Relaxed point defects in Hf4AlC3 (P63/mmc)

Each is one defect in a periodic cell, named by the atoms that it adds and removes. Nearby atoms may have rearranged, and its site needn't be the most stable one. Unless it was free, the lattice is the bulk crystal's, which may come from another functional.

Cu in place of one Hf atom (Al14C42CuHf55), relaxed in r2SCAN:
112
Lattice="-8.2172 -2.8465 0 6.5738 -5.6931 0 0 0 24.9145" pbc="T T T"
C -3.286 -5.689 0.009
C 0 -5.692 0.006
C 3.286 -5.694 0.006
C -4.927 -2.849 0.009
C -1.647 -2.848 0.009
C 1.644 -2.847 0.006
C 0 0 0.025
Hf -1.644 -6.659 1.321
Hf 1.636 -6.642 1.299
Hf -6.588 -3.787 1.321
Hf -3.287 -3.795 1.298
Hf 0.004 -3.789 1.299
Hf 3.291 -3.802 1.299
Hf -1.629 -0.94 1.321
C 0.034 -7.571 2.711
C -1.646 -4.761 2.75
C -4.944 -4.734 2.75
C 1.643 -4.744 2.75
C 4.896 -4.725 2.711
C -3.271 -1.891 2.75
C 0.001 -1.937 2.711
Cu 0 0 3.742
Hf -3.273 -5.723 3.897
Hf -0.002 -5.734 3.899
Hf 3.323 -5.674 3.899
Hf -4.963 -2.844 3.897
Hf -1.624 -2.819 3.897
Hf 1.609 -2.824 3.899
Al -1.619 -6.741 6.219
Al 1.641 -6.656 6.231
Al -6.671 -3.767 6.219
Al -3.287 -3.795 6.223
Al -0.011 -3.786 6.231
Al 3.3 -3.791 6.231
Al -1.57 -0.879 6.219
Hf -3.286 -5.698 8.556
Hf -0.004 -5.691 8.557
Hf 3.287 -5.697 8.557
Hf -4.935 -2.845 8.556
Hf -1.639 -2.843 8.556
Hf 1.647 -2.845 8.557
Hf 0 0 8.587
C 0.005 -7.586 9.73
C -4.927 -4.746 9.723
C -1.644 -4.741 9.723
C 1.643 -4.744 9.718
C 4.924 -4.742 9.73
C -3.29 -1.9 9.723
C 0.001 -1.904 9.73
Hf -1.643 -6.639 11.163
Hf 1.643 -6.643 11.159
Hf -6.572 -3.797 11.163
Hf -3.287 -3.795 11.157
Hf 0 -3.795 11.159
Hf 3.288 -3.795 11.159
Hf -1.646 -0.95 11.163
C -3.287 -5.693 12.457
C 0 -5.693 12.457
C 3.287 -5.693 12.457
C -4.93 -2.847 12.457
C -1.644 -2.847 12.457
C 1.643 -2.846 12.457
C 0 0 12.458
Hf 0 -7.591 13.749
Hf -4.93 -4.744 13.748
Hf -1.644 -4.744 13.748
Hf 1.643 -4.744 13.749
Hf 4.93 -4.744 13.749
Hf -3.287 -1.898 13.748
Hf 0 -1.898 13.749
C -1.644 -6.642 15.19
C 1.644 -6.642 15.19
C -6.573 -3.795 15.19
C -3.287 -3.795 15.189
C 0 -3.796 15.19
C 3.287 -3.795 15.19
C -1.643 -0.949 15.19
Hf -3.287 -5.693 16.35
Hf -4.93 -2.847 16.35
Hf -1.644 -2.847 16.35
Hf 0 0 16.349
Hf 0 -5.693 16.35
Hf 3.287 -5.693 16.35
Hf 1.643 -2.847 16.35
Al 0 -7.592 18.688
Al -4.928 -4.741 18.688
Al -1.648 -4.744 18.688
Al 1.643 -4.744 18.687
Al 4.932 -4.744 18.688
Al -3.285 -1.902 18.688
Al -0.001 -1.897 18.688
Hf -3.288 -5.694 21.018
Hf 0 -5.693 21.016
Hf 3.287 -5.693 21.016
Hf -4.931 -2.845 21.018
Hf -1.642 -2.847 21.018
Hf 1.644 -2.846 21.016
Hf 0 0 21.021
C -1.644 -6.641 22.191
C 1.642 -6.641 22.191
C -6.573 -3.795 22.191
C -3.287 -3.795 22.188
C 0.001 -3.795 22.191
C 3.287 -3.796 22.191
C -1.644 -0.95 22.191
Hf -0.001 -7.59 23.618
Hf -4.934 -4.742 23.622
Hf -1.643 -4.748 23.622
Hf 1.643 -4.744 23.614
Hf 4.93 -4.745 23.618
Hf -3.284 -1.895 23.622
Hf 0.001 -1.897 23.618

Cu in place of one Al atom (Al13C42CuHf56), relaxed in r2SCAN:
112
Lattice="-8.2172 -2.8465 0 6.5738 -5.6931 0 0 0 24.9145" pbc="T T T"
C -1.643 -8.536 0.008
C -3.287 -5.691 0.012
C -0.003 -5.689 0.008
C 3.288 -5.689 0.007
C -4.928 -2.847 0.005
C -1.643 -2.845 0.009
C 1.644 -2.845 0.01
Hf -1.644 -6.637 1.31
Hf 1.642 -6.641 1.297
Hf -6.574 -3.79 1.296
Hf -3.288 -3.797 1.31
Hf -0.001 -3.794 1.299
Hf 3.291 -3.791 1.307
Hf -1.645 -0.945 1.298
C -0.003 -7.585 2.718
C 1.639 -4.743 2.734
C -3.288 -1.898 2.727
C -0.001 -1.887 2.729
C -4.909 -4.752 2.759
C -1.651 -4.748 2.768
C 4.929 -4.731 2.766
Hf -1.634 -8.533 3.903
Hf 0.005 -5.696 3.913
Hf 3.277 -5.703 3.895
Hf -4.946 -2.835 3.892
Hf -1.643 -2.831 3.894
Hf 1.636 -2.842 3.885
Hf -3.279 -5.696 3.964
Cu -1.074 -6.97 6.23
Al 1.634 -6.681 6.229
Al 3.028 -3.93 6.229
Al -6.585 -3.791 6.229
Al 0.019 -3.706 6.229
Al -3.348 -3.521 6.229
Al -1.622 -0.949 6.229
Hf -3.28 -5.696 8.495
Hf 0.005 -5.696 8.546
Hf -1.634 -8.533 8.556
Hf 3.277 -5.703 8.564
Hf -4.947 -2.835 8.567
Hf -1.643 -2.831 8.565
Hf 1.636 -2.842 8.573
C -0.003 -7.585 9.741
C -4.909 -4.752 9.7
C -1.652 -4.748 9.691
C 1.639 -4.743 9.725
C 4.929 -4.731 9.693
C -3.288 -1.898 9.732
C -0.001 -1.887 9.73
Hf -1.644 -6.637 11.149
Hf -3.289 -3.797 11.149
Hf 1.642 -6.641 11.162
Hf -6.574 -3.79 11.163
Hf -0.001 -3.794 11.16
Hf 3.291 -3.791 11.151
Hf -1.645 -0.945 11.161
C -3.287 -5.691 12.447
C -1.643 -2.845 12.45
C 1.644 -2.844 12.449
C -1.643 -8.536 12.45
C -0.003 -5.689 12.451
C 3.287 -5.688 12.452
C -4.928 -2.846 12.454
Hf 0 -7.587 13.748
Hf -4.931 -4.743 13.745
Hf -1.645 -4.742 13.743
Hf 1.644 -4.743 13.746
Hf 4.932 -4.741 13.744
Hf -3.288 -1.896 13.746
Hf 0 -1.894 13.746
C -1.644 -6.639 15.183
C 1.643 -6.639 15.184
C -6.575 -3.794 15.184
C -3.286 -3.793 15.184
C 0 -3.793 15.185
C 3.287 -3.792 15.184
C -1.644 -0.947 15.184
Hf -1.643 -8.537 16.346
Hf -3.287 -5.691 16.344
Hf -0.001 -5.691 16.346
Hf 3.288 -5.691 16.347
Hf -4.93 -2.844 16.347
Hf -1.643 -2.844 16.346
Hf 1.644 -2.844 16.346
Al -0.002 -7.59 18.687
Al -4.926 -4.74 18.687
Al -1.645 -4.742 18.687
Al 1.639 -4.742 18.687
Al 4.932 -4.739 18.687
Al -3.284 -1.898 18.687
Al 0 -1.896 18.687
Hf -1.643 -8.537 21.027
Hf -3.287 -5.691 21.029
Hf -0.001 -5.691 21.027
Hf 3.288 -5.691 21.026
Hf -4.93 -2.844 21.026
Hf -1.643 -2.844 21.028
Hf 1.644 -2.845 21.027
C -1.644 -6.64 22.191
C 1.643 -6.639 22.189
C -6.574 -3.794 22.189
C -3.286 -3.793 22.19
C 0 -3.793 22.188
C 3.287 -3.792 22.19
C -1.644 -0.947 22.189
Hf 0 -7.587 23.626
Hf -4.931 -4.743 23.629
Hf -1.645 -4.742 23.631
Hf 1.644 -4.743 23.627
Hf 4.932 -4.741 23.629
Hf -3.287 -1.896 23.628
Hf 0 -1.895 23.627

Cu in place of one C atom (Al14C41CuHf56), relaxed in r2SCAN:
112
Lattice="-8.2172 -2.8465 0 6.5738 -5.6931 0 0 0 24.9145" pbc="T T T"
C -1.643 -8.538 0.006
C -3.286 -5.694 0.006
C -0.001 -5.694 0.006
C 3.289 -5.692 0.009
C -4.932 -2.845 0.009
C -1.644 -2.849 0.009
C 1.643 -2.847 0.011
Hf -1.643 -6.642 1.296
Hf 1.642 -6.642 1.298
Hf -6.572 -3.794 1.298
Hf -3.286 -3.796 1.298
Hf -0.002 -3.795 1.298
Hf 3.287 -3.797 1.298
Hf -1.643 -0.948 1.298
C 0 -7.591 2.733
C -4.93 -4.744 2.733
C -1.643 -4.744 2.733
C 1.644 -4.744 2.733
C 4.93 -4.744 2.733
C -3.287 -1.898 2.735
C 0 -1.898 2.733
Hf -3.287 -5.693 3.892
Hf 0 -5.693 3.892
Hf 3.287 -5.693 3.894
Hf -4.93 -2.847 3.894
Hf -1.643 -2.846 3.894
Hf 1.643 -2.847 3.892
Hf 0 0 3.892
Al -1.643 -6.642 6.218
Al 1.642 -6.64 6.217
Al -6.575 -3.798 6.215
Al -3.288 -3.798 6.217
Al 0.003 -3.795 6.215
Al 3.285 -3.793 6.215
Al -1.641 -0.949 6.217
Hf -3.288 -5.694 8.544
Hf 0 -5.691 8.544
Hf 3.289 -5.691 8.534
Hf -4.933 -2.846 8.534
Hf -1.643 -2.849 8.534
Hf 1.643 -2.847 8.528
Hf 0.002 -0.001 8.544
C -0.001 -7.591 9.7
C -4.928 -4.742 9.708
C -1.643 -4.744 9.7
C 1.644 -4.747 9.708
C 4.93 -4.744 9.7
C -3.287 -1.898 9.706
C -0.003 -1.896 9.708
Hf -1.643 -6.642 11.145
Hf 1.655 -6.632 11.124
Hf -6.574 -3.808 11.127
Hf -3.302 -3.79 11.124
Hf 0.011 -3.789 11.127
Hf 3.276 -3.789 11.127
Hf -1.64 -0.964 11.124
C -1.641 -8.536 12.438
C -3.285 -5.697 12.438
C -0.004 -5.692 12.438
C 3.292 -5.688 12.432
C -1.642 -2.853 12.432
C -4.937 -2.845 12.432
C 1.643 -2.847 12.435
Hf 0.064 -7.626 13.684
Hf -4.926 -4.752 13.739
Hf 4.868 -4.782 13.684
Hf -1.645 -4.671 13.684
Hf 1.635 -4.744 13.739
Hf -3.287 -1.898 13.742
Hf 0.004 -1.891 13.739
C 1.659 -6.616 15.173
C -6.579 -3.794 15.168
C -3.317 -3.795 15.173
C 0.002 -3.801 15.168
C 3.291 -3.791 15.168
C -1.629 -0.976 15.173
Cu -1.643 -6.642 15.421
Hf 3.339 -5.679 16.323
Hf -1.658 -2.899 16.323
Hf -4.969 -2.808 16.323
Hf 1.643 -2.847 16.329
Hf -3.498 -5.565 16.514
Hf 0.216 -5.574 16.514
Hf -0.005 -0.247 16.514
Al 0.069 -7.607 18.716
Al 4.882 -4.796 18.716
Al -1.664 -4.676 18.716
Al -5.116 -4.631 18.73
Al 1.834 -4.64 18.73
Al -0.005 -2.115 18.73
Al -3.287 -1.898 18.676
Hf -3.299 -5.696 21.001
Hf 0.004 -5.681 21.001
Hf 0.008 -0.009 21.001
Hf 3.287 -5.698 21.058
Hf -4.927 -2.844 21.058
Hf -1.648 -2.845 21.058
Hf 1.643 -2.847 21.067
C -1.643 -6.642 22.162
C 1.638 -6.636 22.199
C -6.577 -3.79 22.206
C -3.289 -3.803 22.199
C -0.003 -3.8 22.206
C 3.293 -3.795 22.206
C -1.636 -0.947 22.199
Hf -0.004 -7.587 23.623
Hf -4.927 -4.747 23.634
Hf -1.644 -4.749 23.623
Hf 1.64 -4.746 23.634
Hf 4.935 -4.742 23.623
Hf -3.287 -1.898 23.64
Hf 0.001 -1.894 23.634
